Relaxed surfaces of Ge3S2Se (Pnma)

Miller indices refer to the conventional cell with roughly a = 10.7 Å, b = 3.7 Å, c = 13.3 Å. A slab's termination, or an adsorbate's site, needn't be the most stable one. Unless it was free, the lattice is the bulk crystal's, which may come from another functional.

A (100) slab (12 Ge, 8 S and 4 Se atoms), relaxed in r2SCAN+rVV10:
24
Lattice="3.6739 0 0 0 13.4234 0 0 0 22.0711" pbc="T T F"
Ge 0.918 8.506 7.032
Ge 0.918 12.83 7.017
Ge 0.918 3.947 7.114
Se 2.755 6.766 7.21
S 2.755 11.254 7.327
S 2.755 2.364 7.377
S 0.918 4.566 9.445
S 0.918 9.025 9.378
Se 0.918 0.05 9.456
Ge 2.755 1.78 9.707
Ge 2.755 6.157 9.693
Ge 2.755 10.609 9.675
Ge 0.918 2.814 12.396
Ge 0.918 7.267 12.378
Ge 0.918 11.643 12.365
S 2.755 8.857 12.626
Se 2.755 13.373 12.615
S 2.755 4.398 12.693
S 0.918 2.17 14.744
S 0.918 11.059 14.694
Se 0.918 6.658 14.861
Ge 2.755 4.917 15.039
Ge 2.755 9.477 14.957
Ge 2.755 0.593 15.055

A (001) slab (12 Ge, 8 S and 4 Se atoms), relaxed in r2SCAN+rVV10:
24
Lattice="3.6739 0 0 0 10.6825 0 0 0 28.4494" pbc="T T F"
Ge 0.918 0.639 7.539
S 0.918 9.253 8.735
S 2.755 1.528 8.873
Ge 2.755 3.959 9.088
Ge 2.755 9.57 10.33
Se 0.918 3.84 10.813
Se 2.755 7.069 10.803
Ge 0.918 1.323 11.524
Ge 0.918 6.77 12.523
S 2.755 1.675 13.078
S 0.918 9.108 13.205
Ge 2.755 4.044 13.674
Ge 2.755 9.385 14.775
S 0.918 3.767 15.245
S 2.755 7.016 15.371
Ge 0.918 1.429 15.926
Ge 0.918 6.665 16.926
Se 2.755 1.728 17.646
Se 0.918 9.181 17.637
Ge 2.755 4.229 18.12
Ge 2.755 9.3 19.361
S 2.755 6.87 19.576
S 0.918 3.911 19.714
Ge 0.918 5.98 20.91

A (203) slab (36 Ge, 24 S and 12 Se atoms), relaxed in r2SCAN+rVV10:
72
Lattice="3.6739 0 0 0 41.8066 0 0 0 22.7893" pbc="T T F"
Se 0.918 20.015 6.677
S 0.918 5.754 6.955
S 2.755 16.963 7.105
S 2.755 2.777 7.312
Ge 0.918 8.19 7.266
Ge 0.918 22.559 7.307
Se 2.755 30.893 7.431
S 0.918 33.968 7.391
Ge 2.755 12.982 7.937
Ge 0.918 36.389 7.877
Ge 0.918 15.767 8.13
Ge 2.755 19.146 8.189
Se 0.918 11.337 8.264
Ge 0.918 1.594 8.36
Ge 2.755 4.995 8.358
Ge 2.755 26.98 8.514
Ge 0.918 29.609 8.583
Ge 2.755 33.114 8.732
Ge 2.755 40.781 8.779
S 2.755 8.088 8.877
S 0.918 25.484 8.859
Se 2.755 22.213 9.002
S 0.918 39.299 9.168
S 2.755 36.118 9.463
S 0.918 17.088 10.153
Ge 2.755 9.96 10.447
Se 2.755 13.898 10.426
Se 0.918 3.016 10.451
S 0.918 30.9 10.619
Ge 0.918 6.409 10.81
Ge 0.918 20.319 10.784
Ge 2.755 23.983 10.862
S 2.755 27.79 10.902
Ge 2.755 37.874 11.13
S 2.755 41.679 11.131
Ge 0.918 34.109 11.248
Ge 2.755 16.318 11.541
S 0.918 8.748 11.659
Ge 0.918 12.553 11.659
S 0.918 22.636 11.887
Ge 0.918 26.444 11.927
Ge 2.755 2.212 11.979
Ge 2.755 30.108 12.005
S 2.755 19.527 12.17
Se 2.755 5.604 12.339
Ge 0.918 40.467 12.342
Se 0.918 36.528 12.363
S 2.755 33.338 12.636
S 0.918 14.309 13.326
S 2.755 11.127 13.621
Se 0.918 28.213 13.787
S 0.918 0.532 13.912
S 2.755 24.943 13.93
Ge 0.918 9.646 14.01
Ge 0.918 17.313 14.058
Ge 2.755 20.817 14.206
Ge 0.918 23.447 14.275
Ge 0.918 3.625 14.432
Ge 2.755 7.026 14.429
Se 2.755 39.089 14.525
Ge 0.918 31.281 14.6
Ge 2.755 34.66 14.659
Ge 2.755 14.037 14.912
Ge 0.918 37.445 14.852
S 2.755 16.459 15.398
Se 0.918 19.534 15.359
Ge 2.755 0.43 15.523
S 0.918 5.843 15.478
Ge 2.755 27.868 15.482
S 0.918 33.464 15.685
S 2.755 2.866 15.835
Se 2.755 30.412 16.112

A (110) slab (48 Ge, 32 S and 16 Se atoms), relaxed in r2SCAN+rVV10:
96
Lattice="11.2966 0 0 0 13.4234 0 0 0 27.129" pbc="T T F"
Se 5.638 13.347 6.776
S 5.632 4.372 7.014
S 5.759 8.889 7.007
Ge 1.13 3.721 7.739
Ge 1.191 8.328 7.695
Ge 7.294 1.406 7.761
Se 3.124 6.649 7.812
Ge 1.236 12.63 7.753
Ge 7.291 5.719 7.853
Ge 7.349 10.297 7.885
S 3.037 2.181 8.019
S 3.118 11.083 8.038
Se 10.715 6.901 8.545
Ge 5.288 11.876 8.641
S 10.794 2.453 8.729
Ge 5.222 2.931 8.712
Ge 5.348 7.461 8.705
S 10.885 11.373 8.726
Ge 2.294 5.151 9.598
Ge 2.234 0.742 9.674
Ge 2.326 9.617 9.692
S 7.895 4.474 9.84
Se 7.99 13.414 9.769
S 7.907 9.014 9.873
Ge 10.307 3.987 10.429
S 4.383 4.41 10.414
Ge 10.277 8.519 10.377
S 4.453 8.898 10.434
Se 4.48 13.42 10.448
Ge 10.452 12.853 10.476
Ge 7.234 1.772 11.393
Ge 7.13 6.114 11.413
Se 1.778 6.71 11.435
S 1.796 2.211 11.463
Ge 7.236 10.676 11.467
S 1.869 11.076 11.483
S 9.452 2.367 12.157
Ge 4.042 2.798 12.244
Se 9.488 6.773 12.152
S 9.504 11.244 12.181
Ge 4.13 7.305 12.274
Ge 4.099 11.651 12.263
Ge 0.857 0.623 13.131
Ge 0.932 4.955 13.141
Ge 0.974 9.487 13.178
Se 6.887 0.051 13.262
S 6.857 4.53 13.27
S 6.922 9.049 13.299
S 3.18 4.375 13.83
S 3.245 8.894 13.859
Se 3.215 13.372 13.867
Ge 9.128 3.936 13.951
Ge 9.17 8.468 13.987
Ge 9.245 12.801 13.998
Ge 6.003 1.773 14.866
S 0.598 2.18 14.948
Ge 5.972 6.118 14.855
Ge 6.06 10.625 14.885
Se 0.613 6.65 14.977
S 0.65 11.057 14.972
S 8.233 2.347 15.646
Ge 2.866 2.748 15.662
Se 8.323 6.713 15.694
Ge 2.971 7.309 15.716
S 8.306 11.213 15.666
Ge 2.868 11.651 15.736
Se 5.622 0.004 16.681
Ge 10.946 0.57 16.653
S 5.649 4.525 16.695
S 5.719 9.013 16.715
Ge 11.092 9.436 16.7
Ge 11.121 4.905 16.752
S 2.195 4.41 17.256
S 2.207 8.95 17.289
Se 2.111 0.009 17.36
Ge 7.776 3.806 17.437
Ge 7.808 8.273 17.53
Ge 7.868 12.681 17.455
S 10.514 2.05 18.402
Ge 4.754 5.962 18.424
Ge 4.88 10.492 18.416
S 10.604 10.97 18.4
Ge 4.814 1.548 18.488
Se 10.683 6.523 18.584
S 6.984 2.34 19.091
S 7.065 11.242 19.11
Ge 2.753 3.126 19.244
Se 6.977 6.774 19.317
Ge 2.811 7.704 19.276
Ge 8.865 0.793 19.376
Ge 8.911 5.096 19.434
Ge 8.972 9.703 19.39
Ge 2.807 12.018 19.368
S 4.343 4.534 20.122
S 4.469 9.052 20.115
Se 4.464 0.077 20.353

A (111) slab (48 Ge, 32 S and 16 Se atoms), relaxed in r2SCAN+rVV10:
96
Lattice="11.2966 0 0 1.1948 13.8657 0 0 0 27.31" pbc="T T F"
S 4.124 4.091 7.123
S 10.529 11.158 7.238
Ge 9.462 4.237 7.347
Ge 4.834 11.059 7.427
S 0.535 4.09 7.898
S 7.053 10.782 7.94
Se 4.36 8.444 8.032
Se 9.21 1.826 8.147
Ge 6.163 3.946 8.084
Ge 3.327 2.217 8.238
Ge 9.647 9.139 8.193
Ge 1.402 10.867 8.224
Se 5.631 1.321 8.663
Se 12.014 8.522 8.922
Ge 0.309 1.975 8.979
Ge 6.571 8.831 9.158
Ge 9.705 12.334 9.214
S 9.277 5.746 9.3
Ge 3.483 6.364 9.273
S 4.312 12.514 9.35
Ge 11.475 5.198 10.046
S 5.62 5.394 9.992
S 11.963 12.522 9.98
Ge 6.535 13.086 10.127
Ge 8.387 2.748 10.377
S 2.936 3.189 10.525
S 9.342 10.205 10.499
Ge 3.481 10.627 10.593
S 10.682 3.104 11.186
Ge 11.548 9.419 11.249
S 5.678 9.916 11.237
Ge 8.21 6.749 11.283
Ge 5.195 3.438 11.375
Se 8.157 0.534 11.613
Se 3.086 7.462 11.596
Ge 2.104 1.226 11.671
Ge 11.68 13.449 12.235
Se 4.429 0.384 12.273
Se 10.58 7.288 12.255
Ge 5.398 7.931 12.565
Ge 8.4 11.292 12.611
S 3.043 11.701 12.743
S 8.015 4.815 12.762
Ge 2.226 5.41 12.803
Ge 10.251 4.162 13.433
S 4.422 4.583 13.406
S 10.672 11.582 13.435
Ge 5.247 12.142 13.63
Ge 7.245 1.724 13.68
S 1.819 2.284 13.875
S 8.069 9.283 13.904
Ge 2.24 9.704 13.877
Ge 10.265 8.456 14.507
S 4.477 9.05 14.548
S 9.449 2.165 14.567
Ge 4.091 2.574 14.699
Ge 7.094 5.935 14.745
Se 8.063 13.481 15.037
Ge 0.812 0.416 15.075
Se 1.912 6.578 15.055
Ge 10.388 12.64 15.639
Se 9.406 6.403 15.714
Se 4.334 13.331 15.697
Ge 7.297 10.427 15.935
Ge 4.281 7.117 16.027
S 6.813 3.949 16.074
Ge 0.943 4.447 16.061
S 1.809 10.761 16.124
Ge 9.01 3.239 16.717
S 3.149 3.66 16.811
S 9.556 10.677 16.785
Ge 4.104 11.117 16.933
Ge 5.957 0.779 17.183
S 0.528 1.343 17.33
S 6.871 8.472 17.318
Ge 1.016 8.668 17.264
S 8.179 1.352 17.96
Ge 9.008 7.502 18.037
S 3.214 8.119 18.011
Ge 2.786 1.531 18.096
Ge 5.921 5.034 18.152
Ge 12.183 11.89 18.331
Se 0.477 5.344 18.388
Se 6.86 12.544 18.647
Ge 11.089 2.999 19.086
Ge 2.845 4.726 19.117
Ge 9.165 11.649 19.072
Ge 6.328 9.92 19.226
Se 3.282 12.04 19.163
Se 8.132 5.422 19.278
S 5.439 3.084 19.37
S 11.956 9.775 19.412
Ge 7.657 2.807 19.883
Ge 3.03 9.629 19.963
S 1.962 2.708 20.072
S 8.368 9.775 20.187

A (101) slab (24 Ge, 16 S and 8 Se atoms), relaxed in r2SCAN+rVV10:
48
Lattice="3.6739 0 0 0 17.1553 0 0 0 30.8814" pbc="T T F"
S 2.755 4.731 6.987
S 0.918 7.662 7.34
Ge 0.918 3.292 7.657
Ge 0.918 9.927 8.232
Ge 2.755 6.603 8.534
S 2.755 9.435 9.767
S 2.755 1.079 9.868
Se 0.918 12.729 9.916
Ge 2.755 14.364 9.858
Se 0.918 4.186 10.059
Ge 0.918 16.89 10.675
Ge 2.755 3.026 11.321
Ge 0.918 7.403 11.253
Ge 2.755 10.735 11.826
Se 2.755 14.752 12.537
Se 2.755 6.236 12.57
S 0.918 9.368 12.7
S 0.918 0.739 12.908
Ge 0.918 13.174 13.378
Ge 0.918 3.947 14.119
Ge 2.755 16.855 14.092
Ge 2.755 7.298 14.883
S 2.755 11.295 15.25
S 2.755 2.878 15.351
S 0.918 14.278 15.531
S 0.918 5.86 15.631
Ge 0.918 9.857 15.998
Ge 0.918 0.3 16.789
Ge 2.755 13.208 16.762
Ge 2.755 3.982 17.504
S 2.755 16.416 17.974
S 2.755 7.787 18.181
Se 0.918 2.403 18.345
Se 0.918 10.919 18.311
Ge 0.918 6.42 19.056
Ge 2.755 9.753 19.629
Ge 0.918 14.13 19.56
Ge 2.755 0.265 20.207
Se 2.755 12.97 20.822
Ge 0.918 2.791 21.024
Se 2.755 4.427 20.965
S 0.918 16.076 21.014
S 0.918 7.721 21.115
Ge 0.918 10.552 22.347
Ge 2.755 7.228 22.649
Ge 2.755 13.863 23.225
S 2.755 9.494 23.541
S 0.918 12.424 23.894

A (103) slab (36 Ge, 24 S and 12 Se atoms), relaxed in r2SCAN+rVV10:
72
Lattice="3.6739 0 0 0 34.7452 0 0 0 26.4194" pbc="T T F"
Ge 2.755 29.694 7.505
Ge 2.755 6.695 7.866
Ge 2.755 18.098 7.858
Ge 0.918 24.951 8.141
Ge 0.918 2.044 8.181
Ge 0.918 13.625 8.219
Se 0.918 28.251 8.342
Se 0.918 10.96 8.408
S 0.918 34.331 8.449
S 0.918 22.492 8.498
S 0.918 5.356 8.621
S 0.918 16.824 8.731
Se 2.755 31.381 9.633
S 2.755 25.209 9.722
S 2.755 2.211 9.771
S 2.755 8.194 9.945
Se 2.755 13.77 9.934
S 2.755 19.68 9.852
Ge 2.755 34.073 10.023
Ge 2.755 10.75 10.133
Ge 2.755 22.317 10.077
Ge 2.755 27.399 10.924
Ge 2.755 4.352 10.978
Ge 0.918 30.354 11.076
Ge 0.918 18.702 11.161
Ge 0.918 7.264 11.285
Ge 2.755 15.989 11.301
Ge 0.918 24.205 12.091
Ge 0.918 0.968 12.158
Ge 0.918 12.678 12.314
S 0.918 26.609 12.346
Se 0.918 3.489 12.526
S 0.918 32.271 12.543
Se 0.918 20.788 12.647
S 0.918 9.235 12.706
S 0.918 15.105 12.659
S 2.755 0.619 13.714
Se 2.755 23.811 13.772
S 2.755 29.493 13.76
Se 2.755 6.364 13.894
S 2.755 12.327 13.876
S 2.755 17.99 14.073
Ge 2.755 31.92 14.105
Ge 2.755 8.885 14.262
Ge 2.755 20.393 14.329
Ge 2.755 2.589 15.134
Ge 0.918 28.609 15.118
Ge 2.755 14.244 15.344
Ge 2.755 25.897 15.259
Ge 0.918 5.501 15.441
Ge 0.918 17.2 15.496
Ge 0.918 22.281 16.342
Ge 0.918 33.848 16.287
Ge 0.918 10.525 16.397
S 0.918 1.659 16.475
Se 0.918 30.828 16.486
S 0.918 7.642 16.648
S 0.918 24.918 16.568
S 0.918 19.389 16.697
Se 0.918 13.218 16.786
S 2.755 27.775 17.689
S 2.755 4.497 17.798
S 2.755 22.107 17.921
S 2.755 10.267 17.97
Se 2.755 33.638 18.012
Se 2.755 16.347 18.078
Ge 2.755 7.809 18.239
Ge 2.755 30.973 18.201
Ge 2.755 19.647 18.279
Ge 0.918 3.159 18.554
Ge 0.918 26.5 18.562
Ge 0.918 14.904 18.915
